Relaxed structures from a DFT study of these cases:
- a single Ir adatom on bare monoclinic HfO2(-111)
- a 2-atom Ir cluster on bare monoclinic HfO2(-111)
- a 3-atom Ir cluster on bare monoclinic HfO2(-111)
- a 4-atom Ir cluster on bare monoclinic HfO2(-111)
- a 5-atom Ir cluster on bare monoclinic HfO2(-111)
- a 6-atom Ir cluster on bare monoclinic HfO2(-111)

They can include metastable forms and reference structures, such as a clean host or a free molecule. Learned potentials proposed many of the starting structures, and made any amorphous part.

A slab (Hf36Ir3O72, net moment 1 μB), relaxed in r2SCAN+rVV10 with the first 36 atoms held:
111
Lattice="11.8704 0 0 -4.9449 11.0328 0 0 0 27.3" pbc="T T F"
O 7.924 3.174 2
O 2.319 6.852 2
O -3.286 10.529 2
O 10.59 0.416 2.448
O 4.985 4.093 2.448
O -0.62 7.771 2.448
O 4.385 0.5 2.553
O -1.22 4.177 2.553
O 5.045 7.855 2.553
O 8.164 0.628 2.949
Hf 9.442 2.306 2.904
O 2.559 4.306 2.949
Hf 3.837 5.984 2.904
O -3.046 7.983 2.949
Hf -1.768 9.662 2.904
O 1.771 1.988 3.136
O 8.036 5.665 3.136
O 2.431 9.343 3.136
Hf 3.79 2.556 3.16
Hf -1.815 6.234 3.16
Hf 4.451 9.911 3.16
Hf 6.25 0.095 3.445
Hf 0.579 0.316 3.425
Hf 0.645 3.772 3.445
Hf 6.844 3.994 3.425
Hf 6.91 7.45 3.445
Hf 1.239 7.671 3.425
O 5.826 2.098 3.943
O 0.221 5.776 3.943
O 6.486 9.454 3.943
O -0.571 2.208 4.154
O 5.695 5.886 4.154
O 0.09 9.564 4.154
O 8.513 3.06 4.492
O 2.908 6.738 4.492
O -2.697 10.416 4.492
O 3.733 2.905 5.12
O -1.862 6.577 5.133
O 4.398 10.258 5.134
O 6.635 0.157 5.504
O 1.034 3.866 5.496
O 7.302 7.538 5.495
O 0.225 0.26 5.736
O 6.488 3.953 5.73
O 0.899 7.631 5.728
Hf -0.115 5.701 6.031
Hf 6.142 9.38 6.034
Hf 5.488 2.032 6.051
O 4.221 0.417 6.223
O -1.387 4.115 6.187
O 4.869 7.787 6.161
Hf -0.278 2.252 6.275
Hf 5.98 5.925 6.283
Hf 0.37 9.597 6.284
Hf 8.534 3.526 6.488
Hf 2.939 7.225 6.486
O -1.585 9.028 6.544
Hf -2.678 10.89 6.489
O 9.667 1.673 6.588
O 4.048 5.368 6.62
Hf 8.378 0.101 6.748
Hf 2.775 3.753 6.744
Hf -2.833 7.442 6.734
O 1.755 1.837 7.04
O 8.042 5.519 7.031
O 2.42 9.204 7.086
O 7.254 1.925 7.227
O 1.622 5.626 7.278
O -4.003 9.259 7.292
O 4.436 2.842 7.6
O -1.061 6.592 7.651
O 5.179 10.213 7.663
O -0.233 2.772 8.276
O 6.076 6.546 8.274
O 0.335 9.914 8.334
O 8.889 3.614 8.614
O 3.238 7.29 8.621
O -2.404 10.893 8.598
O 8.044 0.016 8.835
O -3.151 7.353 8.844
O 2.418 3.702 8.851
O 6.366 3.873 9.082
Hf 1.389 1.79 9.329
Hf 7.774 5.427 9.257
Hf 2.005 5.718 9.327
Hf 2.118 9.159 9.315
Hf -3.633 9.333 9.343
Hf 7.672 2.053 9.371
O 5.628 1.378 9.487
O 0.218 0.092 9.603
Hf 4.424 3.227 9.623
Hf -1.103 6.921 9.621
Hf 5.131 10.586 9.63
O 0.113 5.187 9.824
O 0.924 7.534 9.775
Hf -0.665 10.805 9.832
Hf -1.171 3.488 9.884
Hf 5.068 7.109 9.86
O 6.397 8.767 9.989
O 9.618 1.582 10.107
O 3.834 5.341 10.207
O 3.241 1.634 10.286
O -2.284 5.407 10.321
O -1.748 8.984 10.267
O 3.936 9.031 10.325
O 0.356 2.615 10.772
O 6.499 5.932 10.793
O 1.088 10.231 10.832
Ir 6.57 3.766 11.21
Ir 6.276 1.155 11.474
Ir 6.786 2.523 13.26

A slab (Hf36Ir3O72, net moment 1 μB), relaxed in r2SCAN+rVV10 with the first 36 atoms held:
111
Lattice="11.8704 0 0 -4.9449 11.0328 0 0 0 27.3" pbc="T T F"
O 7.924 3.174 2
O 2.319 6.852 2
O -3.286 10.529 2
O 10.59 0.416 2.448
O 4.985 4.093 2.448
O -0.62 7.771 2.448
O 4.385 0.5 2.553
O -1.22 4.177 2.553
O 5.045 7.855 2.553
O 8.164 0.628 2.949
Hf 9.442 2.306 2.904
O 2.559 4.306 2.949
Hf 3.837 5.984 2.904
O -3.046 7.983 2.949
Hf -1.768 9.662 2.904
O 1.771 1.988 3.136
O 8.036 5.665 3.136
O 2.431 9.343 3.136
Hf 3.79 2.556 3.16
Hf -1.815 6.234 3.16
Hf 4.451 9.911 3.16
Hf 6.25 0.095 3.445
Hf 0.579 0.316 3.425
Hf 0.645 3.772 3.445
Hf 6.844 3.994 3.425
Hf 6.91 7.45 3.445
Hf 1.239 7.671 3.425
O 5.826 2.098 3.943
O 0.221 5.776 3.943
O 6.486 9.454 3.943
O -0.571 2.208 4.154
O 5.695 5.886 4.154
O 0.09 9.564 4.154
O 8.513 3.06 4.492
O 2.908 6.738 4.492
O -2.697 10.416 4.492
O 3.717 2.848 5.124
O -1.891 6.531 5.127
O 4.41 10.245 5.127
O 6.632 0.163 5.499
O 1.014 3.84 5.504
O 7.29 7.551 5.504
O 0.237 0.28 5.734
O 6.491 3.936 5.721
O 0.877 7.603 5.734
Hf 5.477 2.012 6.026
Hf -0.112 5.695 6.04
Hf 6.146 9.389 6.034
O 4.889 7.787 6.247
O 4.236 0.405 6.261
Hf -0.297 2.244 6.315
O -1.384 4.097 6.315
Hf 5.978 5.916 6.272
Hf 0.377 9.571 6.304
Hf 8.518 3.531 6.496
O 4.039 5.342 6.501
Hf 2.925 7.18 6.497
O -1.603 9.04 6.536
Hf -2.654 10.89 6.491
O 9.63 1.676 6.57
Hf 8.366 0.067 6.723
Hf 2.794 3.776 6.741
Hf -2.851 7.442 6.731
O 8.001 5.51 7.046
O 2.468 9.166 6.996
O 1.755 1.847 7.074
O 7.216 1.908 7.267
O 1.607 5.577 7.28
O -3.981 9.332 7.304
O 4.543 2.889 7.593
O -1.112 6.633 7.586
O 5.192 10.276 7.636
O 5.895 6.269 8.315
O 0.374 9.773 8.323
O -0.298 2.542 8.434
O 8.698 3.542 8.648
O 3.174 7.178 8.613
O -2.36 11.012 8.715
O 2.576 3.701 8.812
O -3.261 7.35 8.798
O 3.026 10.972 8.786
Hf 1.418 1.723 9.248
Hf 7.538 1.914 9.318
Hf 2.107 9.006 9.276
Hf -3.597 9.381 9.348
Hf 7.582 5.457 9.356
Hf 1.893 5.622 9.449
O -0.071 5.06 9.504
Hf 4.551 3.085 9.634
Hf -1.196 6.852 9.554
Hf 5.109 10.603 9.598
O 0.214 0.153 9.741
O 5.545 1.314 9.658
O 0.838 7.368 9.75
O 6.461 3.707 9.798
O 6.376 8.85 9.796
Hf -1.411 3.53 9.886
Hf 5.052 7.231 9.885
O 9.39 1.533 10.148
Hf -0.46 10.522 10.105
O -1.739 8.817 10.16
O 9.44 5.382 10.292
O 3.962 9.052 10.277
O 3.645 5.826 10.657
O 6.544 6.304 10.78
O 1.187 9.833 10.81
Ir 3.04 1.845 11.446
Ir 1.001 3.155 11.62
Ir 3.147 4.283 11.739
O 3.537 0.107 11.808
O -0.868 3.237 11.757

A slab (Hf36Ir3O72, net moment 1 μB), relaxed in PBEsol with the first 36 atoms held:
111
Lattice="11.8704 0 0 -4.9449 11.0328 0 0 0 27.3" pbc="T T F"
O 7.924 3.174 2
O 2.319 6.852 2
O -3.286 10.529 2
O 10.59 0.416 2.448
O 4.985 4.093 2.448
O -0.62 7.771 2.448
O 4.385 0.5 2.553
O -1.22 4.177 2.553
O 5.045 7.855 2.553
O 8.164 0.628 2.949
Hf 9.442 2.306 2.904
O 2.559 4.306 2.949
Hf 3.837 5.984 2.904
O -3.046 7.983 2.949
Hf -1.768 9.662 2.904
O 1.771 1.988 3.136
O 8.036 5.665 3.136
O 2.431 9.343 3.136
Hf 3.79 2.556 3.16
Hf -1.815 6.234 3.16
Hf 4.451 9.911 3.16
Hf 6.25 0.095 3.445
Hf 0.579 0.316 3.425
Hf 0.645 3.772 3.445
Hf 6.844 3.994 3.425
Hf 6.91 7.45 3.445
Hf 1.239 7.671 3.425
O 5.826 2.098 3.943
O 0.221 5.776 3.943
O 6.486 9.454 3.943
O -0.571 2.208 4.154
O 5.695 5.886 4.154
O 0.09 9.564 4.154
O 8.513 3.06 4.492
O 2.908 6.738 4.492
O -2.697 10.416 4.492
O 3.737 2.894 5.134
O -1.881 6.58 5.119
O 4.401 10.242 5.131
O 6.638 0.18 5.494
O 1.024 3.826 5.5
O 7.296 7.545 5.496
O 0.245 0.273 5.727
O 6.492 3.939 5.732
O 0.884 7.632 5.719
Hf 5.483 2.018 6.027
Hf -0.132 5.706 6.041
Hf 6.152 9.373 6.025
O 4.207 0.429 6.165
O -1.389 4.094 6.222
O 4.883 7.786 6.204
Hf -0.285 2.24 6.28
Hf 5.99 5.93 6.289
Hf 0.372 9.598 6.276
O 9.623 1.675 6.538
Hf 8.524 3.539 6.49
Hf 2.929 7.195 6.477
Hf -2.67 10.903 6.496
O 4.062 5.343 6.585
O -1.56 9.047 6.61
Hf 8.38 0.094 6.727
Hf 2.775 3.767 6.746
Hf -2.83 7.433 6.753
O 2.437 9.185 7.028
O 1.757 1.851 7.102
O 8.008 5.522 7.052
O 1.649 5.597 7.177
O 7.208 1.907 7.282
O -3.984 9.292 7.285
O -1.174 6.532 7.597
O 5.207 10.28 7.634
O 4.528 2.854 7.658
O -0.34 2.545 8.322
O 5.993 6.398 8.315
O 0.466 10.207 8.275
O 8.788 3.541 8.597
O 3.293 7.261 8.622
O -2.358 10.94 8.624
O 2.469 3.716 8.845
O 3.103 11.032 8.823
O -3.182 7.369 8.868
O 0.739 7.553 9.065
Hf 2.161 9.101 9.22
Hf 7.585 1.978 9.331
Hf 2.023 5.737 9.315
Hf -3.59 9.389 9.331
Hf 1.409 1.834 9.363
O -0.022 5.069 9.392
Hf 7.638 5.466 9.354
Hf 4.488 3.166 9.634
Hf -1.176 6.904 9.635
Hf 5.161 10.613 9.598
O 6.488 3.754 9.652
O 0.27 0.165 9.771
Hf -1.322 3.436 9.835
O 6.374 8.865 9.825
Hf 5.091 7.207 9.927
Hf -0.554 10.774 9.854
O 5.729 1.398 9.972
O 9.453 1.612 10.244
O -1.759 8.999 10.219
O 3.27 1.648 10.32
O 4.086 5.179 10.303
O -2.352 5.298 10.306
O 3.98 9.113 10.283
O 0.375 2.876 10.811
O 6.627 6.314 10.796
O 0.887 9.613 10.818
Ir 0.608 5.131 11.34
Ir 1.216 7.584 11.305
Ir 2.87 5.947 11.872

A slab (Hf36Ir3O72, net moment 1 μB), relaxed in rev-vdW-DF2 with the first 36 atoms held:
111
Lattice="11.8704 0 0 -4.9449 11.0328 0 0 0 27.3" pbc="T T F"
O 7.924 3.174 2
O 2.319 6.852 2
O -3.286 10.529 2
O 10.59 0.416 2.448
O 4.985 4.093 2.448
O -0.62 7.771 2.448
O 4.385 0.5 2.553
O -1.22 4.177 2.553
O 5.045 7.855 2.553
O 8.164 0.628 2.949
Hf 9.442 2.306 2.904
O 2.559 4.306 2.949
Hf 3.837 5.984 2.904
O -3.046 7.983 2.949
Hf -1.768 9.662 2.904
O 1.771 1.988 3.136
O 8.036 5.665 3.136
O 2.431 9.343 3.136
Hf 3.79 2.556 3.16
Hf -1.815 6.234 3.16
Hf 4.451 9.911 3.16
Hf 6.25 0.095 3.445
Hf 0.579 0.316 3.425
Hf 0.645 3.772 3.445
Hf 6.844 3.994 3.425
Hf 6.91 7.45 3.445
Hf 1.239 7.671 3.425
O 5.826 2.098 3.943
O 0.221 5.776 3.943
O 6.486 9.454 3.943
O -0.571 2.208 4.154
O 5.695 5.886 4.154
O 0.09 9.564 4.154
O 8.513 3.06 4.492
O 2.908 6.738 4.492
O -2.697 10.416 4.492
O -1.88 6.595 5.128
O 4.402 10.255 5.145
O 3.734 2.9 5.151
O 6.644 0.184 5.51
O 1.033 3.825 5.511
O 7.299 7.551 5.51
O 0.245 0.278 5.746
O 0.881 7.63 5.731
O 6.488 3.94 5.752
Hf 5.483 2.021 6.047
Hf 6.15 9.383 6.045
Hf -0.129 5.706 6.055
O 4.208 0.424 6.181
O -1.395 4.092 6.207
O 4.876 7.792 6.216
Hf -0.287 2.246 6.301
Hf 5.988 5.935 6.311
Hf 0.379 9.592 6.313
Hf 8.524 3.539 6.507
Hf 2.923 7.198 6.498
Hf -2.669 10.905 6.517
O 9.625 1.676 6.572
O 4.066 5.343 6.615
O -1.554 9.04 6.656
Hf 8.375 0.086 6.76
Hf 2.775 3.764 6.782
Hf -2.835 7.427 6.771
O 1.758 1.855 7.141
O 8.004 5.522 7.078
O 2.446 9.188 7.052
O 1.645 5.583 7.212
O 7.202 1.908 7.321
O -3.99 9.303 7.321
O -1.211 6.466 7.623
O 4.528 2.835 7.708
O 5.209 10.272 7.68
O 0.475 10.24 8.329
O -0.332 2.601 8.356
O 6.007 6.427 8.354
O 8.801 3.554 8.631
O 3.325 7.261 8.667
O -2.341 10.954 8.661
O 8.047 0 8.873
O 2.486 3.755 8.904
O -3.163 7.389 8.902
O 0.739 7.563 8.892
Hf 2.133 9.075 9.287
Hf 1.415 1.857 9.412
Hf 7.585 1.983 9.379
Hf 7.665 5.483 9.401
Hf 1.993 5.798 9.354
Hf -3.58 9.405 9.374
O -0.011 5.105 9.494
Hf -1.13 6.95 9.648
Hf 4.49 3.173 9.692
O 6.489 3.774 9.68
Hf 5.151 10.626 9.654
O 0.269 0.191 9.807
Hf -1.329 3.455 9.89
O 6.389 8.886 9.889
Hf -0.547 10.787 9.92
Hf 5.118 7.235 9.981
O 5.739 1.41 10.06
O 9.452 1.631 10.313
O -1.745 9.01 10.284
O 3.267 1.66 10.394
O 4.111 5.192 10.421
O -2.334 5.329 10.364
O 3.98 9.118 10.356
O 0.375 2.883 10.875
O 6.66 6.338 10.856
O 0.889 9.592 10.893
Ir 0.667 5.133 11.439
Ir 1.321 7.588 11.518
Ir 2.97 5.898 11.954

A slab (Hf36Ir3O72, net moment 1 μB), relaxed in PBEsol with the first 36 atoms held:
111
Lattice="11.8704 0 0 -4.9449 11.0328 0 0 0 27.3" pbc="T T F"
O 7.924 3.174 2
O 2.319 6.852 2
O -3.286 10.529 2
O 10.59 0.416 2.448
O 4.985 4.093 2.448
O -0.62 7.771 2.448
O 4.385 0.5 2.553
O -1.22 4.177 2.553
O 5.045 7.855 2.553
O 8.164 0.628 2.949
Hf 9.442 2.306 2.904
O 2.559 4.306 2.949
Hf 3.837 5.984 2.904
O -3.046 7.983 2.949
Hf -1.768 9.662 2.904
O 1.771 1.988 3.136
O 8.036 5.665 3.136
O 2.431 9.343 3.136
Hf 3.79 2.556 3.16
Hf -1.815 6.234 3.16
Hf 4.451 9.911 3.16
Hf 6.25 0.095 3.445
Hf 0.579 0.316 3.425
Hf 0.645 3.772 3.445
Hf 6.844 3.994 3.425
Hf 6.91 7.45 3.445
Hf 1.239 7.671 3.425
O 5.826 2.098 3.943
O 0.221 5.776 3.943
O 6.486 9.454 3.943
O -0.571 2.208 4.154
O 5.695 5.886 4.154
O 0.09 9.564 4.154
O 8.513 3.06 4.492
O 2.908 6.738 4.492
O -2.697 10.416 4.492
O 3.73 2.9 5.12
O -1.864 6.572 5.133
O 4.395 10.25 5.133
O 6.631 0.157 5.504
O 1.032 3.867 5.494
O 7.299 7.537 5.493
O 0.227 0.258 5.732
O 6.489 3.952 5.725
O 0.901 7.63 5.724
Hf 5.483 2.026 6.046
Hf -0.12 5.695 6.025
Hf 6.139 9.374 6.028
O 4.217 0.415 6.226
O -1.391 4.112 6.186
O 4.867 7.783 6.165
Hf -0.276 2.252 6.271
Hf 5.981 5.924 6.278
Hf 0.37 9.597 6.285
Hf 8.528 3.522 6.487
Hf 2.933 7.221 6.484
O -1.585 9.026 6.541
Hf -2.684 10.886 6.489
O 9.668 1.671 6.582
O 4.046 5.37 6.613
Hf 8.379 0.103 6.748
Hf 2.776 3.756 6.748
Hf -2.833 7.442 6.736
O 1.75 1.835 7.041
O 8.038 5.516 7.028
O 2.417 9.2 7.09
O 7.255 1.921 7.221
O 1.622 5.623 7.276
O -4.003 9.253 7.289
O 4.439 2.854 7.594
O -1.062 6.591 7.645
O 5.181 10.216 7.654
O -0.237 2.774 8.272
O 6.072 6.531 8.275
O 0.33 9.906 8.333
O 8.886 3.608 8.611
O 3.235 7.288 8.622
O -2.415 10.889 8.598
O 8.044 0.01 8.83
O -3.154 7.345 8.843
O 2.414 3.698 8.85
O 6.37 3.857 9.086
Hf 7.778 5.414 9.249
Hf 1.382 1.78 9.322
Hf 2.003 5.715 9.323
Hf 2.116 9.154 9.307
Hf -3.634 9.326 9.34
O 5.615 1.372 9.444
Hf 7.669 2.046 9.369
O 0.212 0.081 9.607
Hf 4.415 3.216 9.622
Hf -1.104 6.915 9.614
Hf 5.126 10.578 9.621
O 0.113 5.186 9.834
O 0.922 7.532 9.777
Hf -0.672 10.798 9.835
Hf -1.174 3.481 9.879
Hf 5.061 7.099 9.852
O 6.396 8.755 9.989
O 9.612 1.574 10.102
O 3.83 5.336 10.2
O 3.23 1.627 10.274
O -2.283 5.398 10.309
O -1.751 8.975 10.26
O 3.937 9.024 10.312
O 0.347 2.602 10.766
O 6.484 5.901 10.794
O 1.103 10.252 10.827
Ir 6.556 3.789 11.2
Ir 6.196 1.183 11.429
Ir 6.686 2.543 13.23

A slab (Hf36Ir3O72, net moment 1 μB), relaxed in rev-vdW-DF2 with the first 36 atoms held:
111
Lattice="11.8704 0 0 -4.9449 11.0328 0 0 0 27.3" pbc="T T F"
O 7.924 3.174 2
O 2.319 6.852 2
O -3.286 10.529 2
O 10.59 0.416 2.448
O 4.985 4.093 2.448
O -0.62 7.771 2.448
O 4.385 0.5 2.553
O -1.22 4.177 2.553
O 5.045 7.855 2.553
O 8.164 0.628 2.949
Hf 9.442 2.306 2.904
O 2.559 4.306 2.949
Hf 3.837 5.984 2.904
O -3.046 7.983 2.949
Hf -1.768 9.662 2.904
O 1.771 1.988 3.136
O 8.036 5.665 3.136
O 2.431 9.343 3.136
Hf 3.79 2.556 3.16
Hf -1.815 6.234 3.16
Hf 4.451 9.911 3.16
Hf 6.25 0.095 3.445
Hf 0.579 0.316 3.425
Hf 0.645 3.772 3.445
Hf 6.844 3.994 3.425
Hf 6.91 7.45 3.445
Hf 1.239 7.671 3.425
O 5.826 2.098 3.943
O 0.221 5.776 3.943
O 6.486 9.454 3.943
O -0.571 2.208 4.154
O 5.695 5.886 4.154
O 0.09 9.564 4.154
O 8.513 3.06 4.492
O 2.908 6.738 4.492
O -2.697 10.416 4.492
O 3.728 2.904 5.135
O -1.868 6.574 5.147
O 4.392 10.256 5.149
O 6.637 0.16 5.517
O 1.037 3.869 5.509
O 7.304 7.541 5.508
O 6.486 3.949 5.748
O 0.896 7.627 5.745
O 0.223 0.257 5.753
Hf -0.118 5.699 6.047
Hf 6.139 9.379 6.05
Hf 5.484 2.029 6.067
O 4.215 0.413 6.239
O -1.393 4.111 6.208
O 4.864 7.784 6.181
Hf -0.276 2.254 6.298
Hf 5.982 5.926 6.304
Hf 0.371 9.599 6.306
Hf 8.525 3.517 6.51
Hf 2.931 7.216 6.506
Hf -2.687 10.881 6.51
O 9.665 1.667 6.607
O 4.047 5.363 6.64
O -1.586 9.022 6.564
Hf 8.375 0.093 6.779
Hf 2.774 3.746 6.777
Hf -2.834 7.434 6.765
O 1.75 1.833 7.069
O 8.036 5.514 7.059
O 2.414 9.199 7.114
O 7.244 1.916 7.266
O 1.615 5.617 7.314
O -4.011 9.249 7.329
O 4.438 2.831 7.64
O -1.059 6.584 7.689
O 5.18 10.201 7.701
O -0.243 2.766 8.319
O 6.065 6.535 8.316
O 0.325 9.907 8.374
O -2.405 10.888 8.633
O 8.888 3.608 8.65
O 3.236 7.287 8.656
O 8.041 0.006 8.879
O 2.415 3.694 8.896
O -3.154 7.343 8.888
O 6.357 3.862 9.135
Hf 7.769 5.417 9.305
Hf 1.384 1.782 9.38
Hf 7.667 2.046 9.425
Hf 2 5.713 9.375
Hf 2.112 9.15 9.361
Hf -3.637 9.325 9.392
O 5.622 1.369 9.543
O 0.212 0.085 9.656
Hf 4.416 3.218 9.68
Hf -1.11 6.91 9.674
Hf 5.123 10.574 9.681
O 0.917 7.529 9.837
Hf -1.181 3.475 9.945
O 0.108 5.175 9.882
Hf 5.059 7.098 9.916
Hf -0.674 10.792 9.894
O 6.395 8.757 10.053
O 9.609 1.572 10.177
O 3.821 5.337 10.277
O -1.76 8.975 10.335
O 3.232 1.621 10.354
O -2.293 5.396 10.389
O 3.926 9.019 10.39
O 0.354 2.603 10.837
O 6.495 5.92 10.858
O 1.094 10.22 10.896
Ir 6.573 3.762 11.28
Ir 6.253 1.144 11.547
Ir 6.784 2.509 13.335

A slab (Hf36Ir4O72, net moment 2 μB), relaxed in r2SCAN+rVV10 with the first 36 atoms held:
112
Lattice="11.8704 0 0 -4.9449 11.0328 0 0 0 27.3" pbc="T T F"
O 7.924 3.174 2
O 2.319 6.852 2
O -3.286 10.529 2
O 10.59 0.416 2.448
O 4.985 4.093 2.448
O -0.62 7.771 2.448
O 4.385 0.5 2.553
O -1.22 4.177 2.553
O 5.045 7.855 2.553
O 8.164 0.628 2.949
Hf 9.442 2.306 2.904
O 2.559 4.306 2.949
Hf 3.837 5.984 2.904
O -3.046 7.983 2.949
Hf -1.768 9.662 2.904
O 1.771 1.988 3.136
O 8.036 5.665 3.136
O 2.431 9.343 3.136
Hf 3.79 2.556 3.16
Hf -1.815 6.234 3.16
Hf 4.451 9.911 3.16
Hf 6.25 0.095 3.445
Hf 0.579 0.316 3.425
Hf 0.645 3.772 3.445
Hf 6.844 3.994 3.425
Hf 6.91 7.45 3.445
Hf 1.239 7.671 3.425
O 5.826 2.098 3.943
O 0.221 5.776 3.943
O 6.486 9.454 3.943
O -0.571 2.208 4.154
O 5.695 5.886 4.154
O 0.09 9.564 4.154
O 8.513 3.06 4.492
O 2.908 6.738 4.492
O -2.697 10.416 4.492
O 3.721 2.898 5.111
O -1.867 6.562 5.134
O 4.397 10.245 5.138
O 6.635 0.136 5.504
O 1.021 3.873 5.493
O 7.303 7.53 5.499
O 0.226 0.258 5.74
O 6.491 3.958 5.725
O 0.909 7.634 5.727
Hf 5.479 2.029 6.045
Hf -0.119 5.703 6.031
Hf 6.152 9.377 6.032
O -1.38 4.113 6.232
O 4.877 7.787 6.179
O 4.228 0.419 6.252
Hf -0.276 2.247 6.296
Hf 5.978 5.917 6.28
Hf 0.372 9.59 6.29
Hf 8.539 3.512 6.491
Hf 2.945 7.225 6.486
O -1.585 9.028 6.528
Hf -2.681 10.897 6.494
O 9.668 1.658 6.564
O 4.037 5.384 6.592
Hf 8.386 0.096 6.748
Hf 2.758 3.769 6.726
Hf -2.83 7.445 6.733
O 1.758 1.845 7.034
O 8.046 5.502 7.048
O 2.435 9.197 7.116
O 7.258 1.916 7.176
O 1.617 5.629 7.287
O -3.994 9.261 7.291
O 4.437 2.932 7.552
O -1.047 6.622 7.643
O 5.195 10.206 7.665
O -0.277 2.683 8.313
O 6.065 6.492 8.292
O 0.342 9.844 8.347
O 8.842 3.541 8.633
O 3.243 7.266 8.637
O -2.392 10.889 8.595
O 2.406 3.686 8.838
O -3.162 7.341 8.83
O 8.066 0.024 8.857
O 5.524 1.397 9.238
O 6.34 3.86 9.16
Hf 7.787 5.399 9.25
Hf 1.999 5.697 9.339
Hf 2.122 9.14 9.323
Hf -3.594 9.32 9.35
Hf 1.344 1.79 9.365
Hf 7.502 2.004 9.352
Hf 4.386 3.185 9.573
Hf -1.095 6.945 9.612
Hf 5.175 10.5 9.635
O 0.251 0.05 9.678
O 0.101 5.186 9.81
O 0.948 7.524 9.819
Hf -0.622 10.866 9.8
Hf -1.215 3.508 9.945
Hf 5.067 7.064 9.874
O 6.411 8.716 9.969
O 9.804 1.472 10.224
O 3.841 5.295 10.221
O 3.232 1.635 10.314
O -2.289 5.437 10.289
O -1.733 8.964 10.251
O 3.945 8.989 10.339
O 0.379 2.667 10.802
O 6.51 5.879 10.83
O 1.079 10.308 10.854
Ir 6.611 3.763 11.321
Ir 8.659 2.299 11.715
Ir 6.389 1.13 11.754
Ir 6.991 2.697 13.475

A slab (Hf36Ir4O72, net moment 2 μB), relaxed in r2SCAN+rVV10 with the first 36 atoms held:
112
Lattice="11.8704 0 0 -4.9449 11.0328 0 0 0 27.3" pbc="T T F"
O 7.924 3.174 2
O 2.319 6.852 2
O -3.286 10.529 2
O 10.59 0.416 2.448
O 4.985 4.093 2.448
O -0.62 7.771 2.448
O 4.385 0.5 2.553
O -1.22 4.177 2.553
O 5.045 7.855 2.553
O 8.164 0.628 2.949
Hf 9.442 2.306 2.904
O 2.559 4.306 2.949
Hf 3.837 5.984 2.904
O -3.046 7.983 2.949
Hf -1.768 9.662 2.904
O 1.771 1.988 3.136
O 8.036 5.665 3.136
O 2.431 9.343 3.136
Hf 3.79 2.556 3.16
Hf -1.815 6.234 3.16
Hf 4.451 9.911 3.16
Hf 6.25 0.095 3.445
Hf 0.579 0.316 3.425
Hf 0.645 3.772 3.445
Hf 6.844 3.994 3.425
Hf 6.91 7.45 3.445
Hf 1.239 7.671 3.425
O 5.826 2.098 3.943
O 0.221 5.776 3.943
O 6.486 9.454 3.943
O -0.571 2.208 4.154
O 5.695 5.886 4.154
O 0.09 9.564 4.154
O 8.513 3.06 4.492
O 2.908 6.738 4.492
O -2.697 10.416 4.492
O 3.712 2.901 5.102
O -1.872 6.561 5.139
O 4.404 10.242 5.135
O 6.634 0.132 5.498
O 1.018 3.873 5.492
O 7.304 7.53 5.507
O 0.233 0.261 5.738
O 6.493 3.965 5.72
O 0.902 7.629 5.727
Hf 5.479 2.031 6.05
Hf -0.123 5.703 6.032
Hf 6.155 9.384 6.039
O 4.226 0.415 6.238
O -1.38 4.112 6.233
O 4.883 7.79 6.193
Hf -0.274 2.247 6.287
Hf 5.979 5.917 6.287
Hf 0.372 9.591 6.284
Hf 8.536 3.51 6.492
Hf 2.945 7.222 6.476
O -1.587 9.028 6.537
Hf -2.672 10.898 6.497
O 9.677 1.661 6.558
O 4.037 5.39 6.596
Hf 8.386 0.103 6.734
Hf 2.76 3.768 6.721
Hf -2.831 7.444 6.747
O 1.755 1.847 7.049
O 8.039 5.503 7.069
O 2.44 9.195 7.084
O 7.27 1.915 7.157
O 1.617 5.63 7.292
O -3.985 9.273 7.302
O 4.424 2.941 7.513
O -1.057 6.611 7.65
O 5.2 10.227 7.667
O -0.275 2.683 8.316
O 6.056 6.477 8.323
O 0.35 9.833 8.343
O 8.853 3.533 8.623
O 3.244 7.286 8.63
O -2.361 10.915 8.621
O 8.057 0.02 8.823
O -3.174 7.335 8.845
O 2.425 3.691 8.858
O 5.49 1.392 9.132
O 6.375 3.825 9.117
Hf 7.746 5.35 9.246
Hf 1.994 5.704 9.337
Hf 2.131 9.118 9.275
Hf 1.381 1.797 9.371
Hf 7.474 1.991 9.357
Hf -3.584 9.332 9.355
O 0.248 0.082 9.647
Hf 4.438 3.252 9.559
Hf -1.116 6.925 9.62
Hf 5.164 10.569 9.638
O 0.094 5.168 9.811
O 0.938 7.507 9.784
Hf -0.571 10.889 9.805
Hf -1.217 3.473 9.915
Hf 5.058 7.137 9.872
O 6.409 8.767 9.965
O 3.866 5.356 10.216
O -1.721 8.954 10.244
O 9.626 1.519 10.297
O -2.314 5.392 10.3
O 3.953 9.025 10.322
O 3.252 1.639 10.389
O 0.356 2.635 10.797
O 1.144 10.197 10.849
O 6.582 6.041 10.907
Ir 6.638 0.911 11.709
Ir 8.316 2.711 11.771
Ir 6.634 4.331 12.01
Ir 5.063 2.624 12.106
